Relaxed structures from a DFT study of one Pt atom on free-standing monolayer 1H-MoS2 with one S vacancy in the upper face, at 2% biaxial tension

They can include metastable forms and reference structures, such as a clean host or a free molecule. Learned potentials proposed many of the starting structures, and made any amorphous part.

A slab (Mo27PtS53), relaxed in r2SCAN+rVV10:
81
Lattice="14.5613 8.407 0 -14.5613 8.407 0 0 0 17" pbc="T T F"
Pt 0 -0.001 5.949
S -1.638 2.775 7.939
S 1.636 2.776 7.939
S -11.34 8.436 7.939
S 11.338 8.436 7.939
S -1.587 14.008 7.939
S 1.585 14.008 7.939
S -0.001 0 8.007
S -4.856 2.802 7.979
S 4.854 2.802 7.979
S -9.717 5.609 7.965
S -6.475 5.605 7.977
S -3.24 5.599 7.975
S -0.001 5.595 7.965
S 3.238 5.599 7.975
S 6.472 5.605 7.977
S 9.715 5.609 7.965
S -8.094 8.412 7.975
S -4.855 8.407 7.981
S -1.619 8.405 7.977
S 1.617 8.405 7.977
S 4.853 8.407 7.98
S 8.092 8.412 7.975
S -6.471 11.21 7.977
S -3.231 11.209 7.975
S -0.001 11.208 7.979
S 3.228 11.209 7.975
S 6.469 11.21 7.977
Mo -1.607 0.927 9.468
Mo 1.605 0.927 9.468
Mo -6.474 3.737 9.514
Mo -3.231 3.727 9.509
Mo -0.001 3.698 9.475
Mo 3.228 3.727 9.509
Mo 6.472 3.737 9.514
Mo -8.098 6.543 9.507
Mo -4.855 6.535 9.515
Mo -1.619 6.529 9.507
Mo 1.617 6.529 9.507
Mo 4.853 6.535 9.515
Mo 8.097 6.543 9.507
Mo -11.359 6.557 9.476
Mo 11.358 6.557 9.476
Mo -9.72 9.34 9.509
Mo -6.475 9.342 9.515
Mo -3.234 9.342 9.515
Mo -0.001 9.339 9.514
Mo 3.232 9.342 9.515
Mo 6.473 9.342 9.515
Mo 9.718 9.34 9.509
Mo -4.847 12.147 9.507
Mo 4.845 12.147 9.507
Mo -1.614 12.153 9.51
Mo 1.612 12.153 9.51
Mo -0.001 14.959 9.468
S -4.85 2.799 11.048
S -1.582 2.753 11.024
S 1.579 2.753 11.024
S 4.848 2.799 11.048
S -9.738 5.621 11.027
S -6.481 5.607 11.048
S -3.231 5.595 11.048
S -0.001 5.57 11.026
S 3.229 5.595 11.048
S 6.479 5.607 11.048
S 9.736 5.621 11.026
S -11.388 8.398 11.024
S -8.101 8.406 11.048
S -1.617 8.398 11.048
S 1.615 8.398 11.048
S 8.1 8.406 11.047
S 11.386 8.399 11.024
S -6.466 11.215 11.048
S -3.232 11.219 11.048
S -0.001 11.215 11.048
S 3.23 11.219 11.048
S 6.465 11.215 11.048
S -1.595 14.068 11.024
S 1.593 14.068 11.024
S -4.855 8.406 11.051
S 4.853 8.406 11.051

A slab (Mo27PtS53), relaxed in r2SCAN+rVV10:
81
Lattice="14.5613 8.407 0 -14.5613 8.407 0 0 0 17" pbc="T T F"
Pt 12.823 9.408 6.322
S -1.606 2.971 7.423
S 11.183 8.308 7.423
S 1.658 2.791 7.534
S -11.316 8.429 7.541
S -1.59 13.978 7.534
S 1.601 13.989 7.541
S 0.076 16.767 7.473
S -6.474 5.61 7.59
S -3.244 5.632 7.579
S 0.025 5.637 7.572
S 3.247 5.604 7.597
S 6.468 5.595 7.6
S -8.089 8.408 7.597
S -4.855 8.41 7.606
S -1.614 8.412 7.6
S 1.627 8.412 7.604
S 4.848 8.403 7.606
S 8.06 8.396 7.579
S -9.695 11.207 7.596
S -6.474 11.196 7.604
S -3.232 11.196 7.598
S 0.006 11.196 7.596
S 3.233 11.204 7.597
S 6.463 11.205 7.59
S 9.7 11.211 7.56
S -4.872 13.971 7.573
S 4.851 14.011 7.581
Mo -12.965 9.321 9.039
Mo 12.978 9.319 8.961
Mo 0.004 14.971 9.039
Mo -3.235 3.735 9.079
Mo 0.034 3.725 9.058
Mo 3.24 3.723 9.119
Mo -8.098 6.538 9.126
Mo -4.853 6.537 9.132
Mo -1.611 6.533 9.12
Mo 1.628 6.539 9.132
Mo 4.857 6.533 9.141
Mo 8.095 6.532 9.12
Mo -9.719 9.338 9.124
Mo -6.476 9.334 9.144
Mo -3.232 9.338 9.141
Mo 0.005 9.339 9.14
Mo 3.237 9.344 9.144
Mo 6.471 9.338 9.132
Mo 9.708 9.337 9.08
Mo -8.087 12.136 9.14
Mo -4.851 12.131 9.133
Mo -1.606 12.143 9.119
Mo 4.848 12.147 9.126
Mo 8.092 12.14 9.112
Mo 1.613 12.151 9.124
Mo -3.211 14.918 9.058
Mo 3.204 14.962 9.085
S -1.564 2.706 10.532
S 11.434 8.405 10.532
S 1.577 2.734 10.61
S -3.224 5.577 10.65
S 0.007 5.567 10.639
S -11.41 8.403 10.621
S 8.117 8.407 10.65
S 9.731 11.194 10.626
S -4.82 14.021 10.64
S 4.82 14.029 10.644
S -1.582 14.078 10.61
S 1.577 14.083 10.621
S -6.476 5.594 10.66
S 3.234 5.585 10.67
S 6.485 5.604 10.672
S -8.108 8.397 10.671
S -4.852 8.399 10.678
S -1.612 8.392 10.672
S 1.622 8.402 10.678
S 4.859 8.406 10.678
S -9.716 11.199 10.669
S -6.468 11.205 10.678
S -3.222 11.217 10.67
S 0.003 11.218 10.669
S 3.233 11.226 10.671
S 6.477 11.215 10.66

A slab (Mo27PtS53), relaxed in r2SCAN+rVV10:
81
Lattice="14.5613 8.407 0 -14.5613 8.407 0 0 0 17" pbc="T T F"
S -1.633 2.803 6.84
S 1.631 2.804 6.84
S -11.318 8.418 6.84
S 11.316 8.418 6.84
S -1.613 13.998 6.84
S 1.611 13.998 6.84
S -0.001 0 6.898
S -4.859 2.805 6.866
S 4.857 2.805 6.867
S -9.711 5.606 6.864
S -6.474 5.606 6.866
S -3.24 5.607 6.864
S -0.001 5.602 6.864
S 3.237 5.607 6.865
S 6.472 5.606 6.866
S 9.709 5.606 6.864
S -8.087 8.408 6.865
S -4.855 8.407 6.868
S -1.619 8.405 6.866
S 1.617 8.405 6.866
S 4.852 8.407 6.868
S 8.085 8.408 6.864
S -6.471 11.21 6.866
S -3.237 11.205 6.864
S -0.001 11.204 6.867
S 3.235 11.205 6.865
S 6.469 11.21 6.866
Mo -1.648 0.951 8.376
Mo 1.647 0.951 8.376
Mo -6.476 3.738 8.403
Mo -3.238 3.739 8.399
Mo -0.001 3.72 8.389
Mo 3.236 3.739 8.4
Mo 6.474 3.738 8.403
Mo -11.341 6.547 8.389
Mo -8.092 6.541 8.401
Mo -4.856 6.538 8.404
Mo -1.621 6.536 8.401
Mo 1.618 6.536 8.401
Mo 4.854 6.539 8.404
Mo 8.09 6.541 8.401
Mo 11.338 6.547 8.388
Mo -9.706 9.341 8.4
Mo -6.472 9.342 8.404
Mo -3.236 9.34 8.404
Mo -0.001 9.337 8.404
Mo 3.234 9.34 8.404
Mo 6.47 9.342 8.404
Mo 9.703 9.341 8.399
Mo -4.852 12.143 8.401
Mo -1.621 12.141 8.4
Mo 1.618 12.141 8.4
Mo 4.85 12.143 8.401
Mo -0.001 14.911 8.376
S -4.857 2.803 9.936
S -1.607 2.78 9.924
S 1.605 2.78 9.925
S 4.855 2.804 9.937
S -9.72 5.611 9.93
S -6.476 5.606 9.939
S -3.236 5.603 9.939
S -0.001 5.591 9.93
S 3.234 5.603 9.94
S 6.474 5.606 9.94
S 9.718 5.611 9.929
S -11.352 8.408 9.925
S -8.092 8.407 9.94
S -4.855 8.407 9.94
S -1.619 8.402 9.94
S 1.616 8.403 9.94
S 4.853 8.407 9.941
S 8.09 8.407 9.939
S 11.349 8.408 9.924
S -6.469 11.212 9.94
S -3.236 11.21 9.939
S -0.001 11.207 9.937
S 3.234 11.211 9.94
S 6.467 11.212 9.94
S -1.606 14.032 9.924
S 1.603 14.033 9.925
Pt 0 -0.001 10.16

A slab (Mo27PtS53), relaxed in r2SCAN+rVV10:
81
Lattice="14.5613 8.407 0 -14.5613 8.407 0 0 0 17" pbc="T T F"
S -0.446 16.403 6.7
S -1.663 2.833 6.937
S 1.707 3.364 6.888
S 11.055 8.294 6.928
S -11.048 8.244 7.024
S -1.779 13.835 7.002
S -6.395 5.529 7.148
S -3.222 5.608 7.126
S -0.028 5.829 7.087
S 3.249 5.888 7.105
S -7.879 8.261 7.091
S 7.989 8.361 7.132
S -0.022 11.231 7.149
S 9.692 11.17 7.1
S -4.99 13.92 7.102
S 4.955 13.926 7.133
S 1.632 13.99 7.062
S 6.391 5.563 7.164
S -4.808 8.369 7.174
S -1.634 8.467 7.163
S 1.596 8.533 7.167
S 4.839 8.483 7.18
S -9.862 11.083 7.191
S -6.543 11.153 7.164
S -3.305 11.16 7.154
S 3.237 11.233 7.159
S 6.487 11.185 7.158
Pt 0.564 1.456 7.358
Mo 12.712 9.133 8.323
Mo -0.196 14.824 8.437
Mo 2.78 1.604 8.509
Mo -0.018 3.927 8.518
Mo -3.216 3.682 8.595
Mo 9.653 9.275 8.617
Mo -3.339 14.882 8.565
Mo 3.311 14.867 8.609
Mo 3.204 4.106 8.661
Mo -7.983 6.452 8.693
Mo -4.81 6.486 8.696
Mo 8.02 6.495 8.672
Mo -1.629 6.592 8.679
Mo 4.843 6.629 8.718
Mo 1.598 6.686 8.692
Mo -9.422 9.073 8.662
Mo -6.422 9.277 8.712
Mo -3.242 9.336 8.717
Mo 6.464 9.349 8.71
Mo -0.029 9.406 8.71
Mo 3.218 9.41 8.722
Mo -8.165 12.088 8.69
Mo -4.925 12.097 8.682
Mo -1.692 12.129 8.667
Mo 4.883 12.121 8.7
Mo 8.129 12.086 8.682
Mo 1.601 12.18 8.665
S -1.527 2.596 9.949
S 1.602 3.011 10.092
S -11.243 8.342 10.125
S 11.337 8.333 10.078
S -9.847 11.094 10.129
S -1.695 14.061 10.127
S 1.491 14.152 10.082
S -6.394 5.515 10.241
S -3.188 5.515 10.194
S 6.428 5.559 10.228
S 9.662 5.58 10.18
S -0.027 5.658 10.188
S 8.084 8.367 10.212
S 9.776 11.136 10.168
S -6.537 11.179 10.23
S -3.286 11.217 10.236
S 6.505 11.2 10.246
S -0.029 11.285 10.221
S 3.212 11.281 10.24
S 4.885 13.98 10.211
S 3.214 5.811 10.293
S -7.932 8.266 10.3
S -4.81 8.353 10.254
S -1.626 8.432 10.251
S 1.583 8.509 10.26
S 4.85 8.479 10.265

A slab (Mo27PtS53), relaxed in r2SCAN+rVV10:
81
Lattice="14.5613 8.407 0 -14.5613 8.407 0 0 0 17" pbc="T T F"
Pt 0.003 2.022 6.42
S -1.89 2.803 7.258
S 1.897 2.803 7.258
S 0.003 16.67 7.276
S 0.003 5.632 7.389
S -11.273 8.392 7.373
S 11.28 8.392 7.374
S -1.603 13.962 7.419
S 1.609 13.963 7.42
S -6.488 5.606 7.501
S -3.285 5.627 7.463
S 3.291 5.627 7.463
S 6.494 5.606 7.501
S -8.074 8.406 7.489
S -4.862 8.411 7.501
S -1.624 8.411 7.47
S 1.631 8.411 7.47
S 4.869 8.411 7.501
S 8.08 8.406 7.489
S -9.632 11.218 7.48
S -6.451 11.205 7.503
S -3.233 11.195 7.488
S 0.003 11.19 7.477
S 3.239 11.195 7.489
S 6.457 11.205 7.503
S 9.638 11.218 7.48
S -4.859 13.996 7.473
S 4.865 13.996 7.473
Mo 0.003 3.689 8.805
Mo -12.938 9.302 8.804
Mo 12.944 9.303 8.804
Mo 0.003 14.936 8.918
Mo -3.287 3.747 8.988
Mo 3.294 3.747 8.988
Mo -8.103 6.542 9.029
Mo -4.865 6.542 9.032
Mo -1.623 6.52 8.972
Mo 1.63 6.52 8.972
Mo 4.872 6.542 9.032
Mo 8.109 6.542 9.029
Mo -9.712 9.339 8.995
Mo -6.471 9.342 9.043
Mo -3.231 9.333 9.029
Mo 0.003 9.324 9.01
Mo 3.237 9.333 9.029
Mo 6.477 9.342 9.043
Mo 9.718 9.339 8.995
Mo -8.058 12.144 9.039
Mo -4.834 12.141 9.03
Mo -1.607 12.135 9.009
Mo 1.613 12.135 9.008
Mo 4.84 12.141 9.03
Mo 8.065 12.144 9.039
Mo -3.202 14.951 8.952
Mo 3.209 14.952 8.952
S -1.555 2.723 10.355
S 1.561 2.722 10.354
S 0.003 5.494 10.437
S -3.22 5.593 10.539
S 3.227 5.593 10.539
S -11.453 8.42 10.454
S -1.605 8.366 10.54
S 1.612 8.366 10.54
S 11.459 8.419 10.454
S 0.003 11.197 10.549
S -4.798 14.035 10.538
S 4.804 14.036 10.538
S -1.576 14.074 10.496
S 1.583 14.075 10.496
S -6.488 5.611 10.574
S 6.494 5.611 10.574
S -8.12 8.411 10.563
S -4.849 8.405 10.575
S 4.856 8.405 10.575
S 8.126 8.411 10.563
S -9.705 11.202 10.551
S -6.448 11.212 10.58
S -3.213 11.21 10.564
S 3.219 11.21 10.564
S 6.454 11.213 10.58
S 9.711 11.202 10.551

A slab (Mo27PtS53), relaxed in r2SCAN+rVV10:
81
Lattice="14.5613 8.407 0 -14.5613 8.407 0 0 0 17" pbc="T T F"
S 13.956 8.075 6.542
S 11.074 8.351 7.01
S -1.808 13.846 7.009
S -1.598 2.849 7.103
S 9.548 5.529 7.148
S 1.655 14.029 7.102
S 1.628 2.995 7.238
S -6.421 5.558 7.234
S -3.222 5.596 7.215
S 3.207 5.814 7.228
S -11.166 8.343 7.236
S -7.938 8.303 7.229
S -1.629 8.427 7.223
S 7.986 8.383 7.195
S 1.589 8.499 7.233
S -3.323 11.157 7.195
S -0.033 11.229 7.175
S 6.469 11.215 7.223
S 9.694 11.196 7.175
S 3.221 11.251 7.214
S -9.659 5.593 7.252
S 6.372 5.559 7.269
S 0 5.677 7.252
S -4.831 8.373 7.251
S 4.822 8.469 7.25
S -6.576 11.171 7.269
S 4.668 2.712 7.45
Pt 1.035 0.605 7.846
Mo 12.818 9.177 8.37
Mo -0.221 14.944 8.368
Mo 11.213 6.49 8.586
Mo -3.218 3.677 8.695
Mo 8.019 6.52 8.743
Mo 9.647 9.308 8.681
Mo -4.92 12.117 8.743
Mo -1.691 12.132 8.681
Mo 1.561 12.214 8.695
Mo 6.412 3.719 8.844
Mo -0.019 3.783 8.763
Mo -7.996 6.475 8.802
Mo -4.817 6.493 8.778
Mo -1.629 6.565 8.764
Mo 4.825 6.629 8.813
Mo 1.595 6.677 8.801
Mo -6.423 9.296 8.814
Mo -3.238 9.335 8.768
Mo -0.033 9.409 8.755
Mo 3.2 9.421 8.778
Mo 6.451 9.367 8.768
Mo 4.856 12.145 8.764
Mo 8.117 12.106 8.756
Mo 3.253 14.93 8.763
Mo 3.155 4.137 8.886
Mo -9.415 9.097 8.887
Mo 2.856 1.665 8.996
S -1.572 2.578 10.12
S 11.376 8.346 10.09
S -1.659 14.112 10.089
S 1.432 14.189 10.119
S 9.685 5.608 10.231
S -6.396 5.519 10.327
S -3.199 5.524 10.283
S 6.446 5.618 10.334
S -0.04 5.657 10.297
S -4.787 8.366 10.328
S -1.621 8.438 10.305
S 8.082 8.395 10.274
S 1.567 8.541 10.326
S 4.837 8.51 10.328
S 9.752 11.142 10.254
S -6.487 11.206 10.334
S -3.265 11.233 10.274
S 6.482 11.216 10.305
S -0.051 11.306 10.253
S 3.169 11.306 10.283
S 4.864 13.975 10.297
S 4.775 2.774 10.385
S 3.208 5.887 10.443
S -7.873 8.267 10.444
S 1.598 3.084 10.458
S -11.106 8.273 10.458

A slab (Mo27PtS53), relaxed in r2SCAN+rVV10:
81
Lattice="14.5613 8.407 0 -14.5613 8.407 0 0 0 17" pbc="T T F"
Pt 0.002 3.71 6.336
S -1.729 2.683 7.439
S 1.733 2.683 7.439
S 0.002 5.703 7.495
S -11.311 8.38 7.527
S 11.315 8.38 7.527
S -1.595 13.981 7.539
S 1.599 13.98 7.539
S 0.002 16.783 7.502
S -6.477 5.583 7.586
S -3.245 5.585 7.567
S 3.249 5.585 7.567
S 6.481 5.583 7.586
S -8.086 8.386 7.585
S -4.854 8.391 7.593
S -1.626 8.409 7.582
S 1.63 8.409 7.582
S 4.858 8.391 7.593
S 8.09 8.386 7.585
S -9.681 11.184 7.574
S -6.463 11.186 7.592
S -3.23 11.193 7.59
S 0.002 11.19 7.588
S 3.234 11.193 7.59
S 6.467 11.186 7.592
S 9.685 11.184 7.574
S -4.852 13.985 7.578
S 4.856 13.985 7.578
Mo 0.002 3.667 9.031
Mo -12.964 9.283 9.014
Mo 12.968 9.283 9.014
Mo 0.002 14.967 9.037
Mo -3.241 3.704 9.086
Mo 3.245 3.704 9.086
Mo -8.096 6.52 9.12
Mo -4.854 6.514 9.117
Mo -1.63 6.523 9.098
Mo 1.634 6.523 9.098
Mo 4.859 6.514 9.117
Mo 8.1 6.52 9.12
Mo -9.718 9.317 9.107
Mo -6.474 9.319 9.129
Mo -3.234 9.328 9.129
Mo 0.002 9.322 9.124
Mo 3.238 9.328 9.129
Mo 6.478 9.319 9.129
Mo 9.722 9.317 9.107
Mo -8.083 12.12 9.123
Mo -4.845 12.126 9.125
Mo -1.606 12.136 9.118
Mo 1.61 12.136 9.118
Mo 4.849 12.126 9.125
Mo 8.087 12.12 9.123
Mo -3.205 14.935 9.081
Mo 3.209 14.935 9.081
S -1.558 2.716 10.561
S 1.562 2.716 10.561
S 0.002 5.522 10.578
S -3.226 5.561 10.638
S 3.23 5.561 10.638
S -11.41 8.382 10.611
S 11.413 8.382 10.611
S -9.72 11.183 10.646
S 9.724 11.183 10.646
S -4.821 14.008 10.642
S 4.825 14.008 10.642
S -1.573 14.067 10.617
S 1.577 14.067 10.617
S -6.474 5.584 10.657
S 6.478 5.584 10.657
S -8.108 8.386 10.658
S -4.852 8.38 10.662
S -1.616 8.375 10.657
S 1.62 8.375 10.657
S 4.856 8.38 10.662
S 8.112 8.386 10.658
S -6.466 11.191 10.664
S -3.224 11.204 10.663
S 0.002 11.197 10.66
S 3.228 11.204 10.663
S 6.47 11.191 10.664

A slab (Mo27PtS53), relaxed in r2SCAN+rVV10:
81
Lattice="14.5613 8.407 0 -14.5613 8.407 0 0 0 17" pbc="T T F"
S -1.68 2.857 6.912
S 1.578 3.021 6.91
S 3.199 5.814 6.895
S -11.162 8.273 6.911
S -7.934 8.28 6.896
S 11.267 8.394 6.924
S 1.629 13.94 6.912
S -1.664 13.978 6.924
S 4.674 2.705 7.018
S -6.434 5.533 6.958
S -3.263 5.614 6.955
S 6.419 5.56 6.981
S 9.672 5.59 6.98
S -0.058 5.696 6.951
S -4.841 8.397 6.973
S -1.658 8.444 6.958
S 4.847 8.433 6.972
S 8.054 8.361 6.966
S 1.569 8.485 6.956
S -6.542 11.195 6.981
S -3.299 11.21 6.966
S -0.056 11.221 6.958
S 3.226 11.191 6.955
S 6.479 11.166 6.958
S 9.685 11.165 6.959
S 4.899 13.926 6.952
S 0.06 0.041 7.253
Mo 12.823 9.407 8.431
Mo -0.008 14.817 8.431
Mo 2.788 1.616 8.457
Mo -3.274 3.737 8.487
Mo 6.381 3.69 8.504
Mo -0.122 3.822 8.46
Mo 3.11 4.099 8.485
Mo -8.027 6.455 8.499
Mo -4.856 6.516 8.505
Mo 8.043 6.508 8.511
Mo 11.315 6.539 8.501
Mo -1.662 6.586 8.496
Mo 1.571 6.645 8.498
Mo 4.824 6.58 8.51
Mo -9.463 9.06 8.486
Mo -6.457 9.304 8.511
Mo 6.468 9.325 8.51
Mo 9.672 9.294 8.497
Mo -3.257 9.355 8.51
Mo -0.049 9.379 8.5
Mo 3.21 9.359 8.504
Mo -4.909 12.127 8.512
Mo -1.682 12.146 8.496
Mo 1.594 12.119 8.486
Mo 4.867 12.091 8.496
Mo 8.093 12.091 8.501
Mo 3.243 14.806 8.461
Pt 0.714 0.418 9.379
S 4.628 2.679 9.94
S -1.665 2.809 10.021
S -6.44 5.532 10.047
S -3.251 5.601 10.036
S 6.414 5.555 10.04
S 9.685 5.598 10.036
S -0.06 5.663 10.021
S -4.841 8.391 10.048
S -1.649 8.436 10.048
S 4.841 8.436 10.047
S 11.336 8.402 10.027
S 1.566 8.481 10.046
S -6.549 11.194 10.041
S -0.049 11.233 10.032
S 3.219 11.206 10.036
S 6.475 11.177 10.048
S 9.698 11.164 10.032
S 4.869 13.94 10.021
S -1.622 14.033 10.026
S 1.595 13.976 10.021
S 1.524 2.946 10.064
S 3.179 5.798 10.104
S -11.256 8.262 10.064
S -7.957 8.27 10.105
S 8.067 8.368 10.052
S -3.286 11.219 10.052
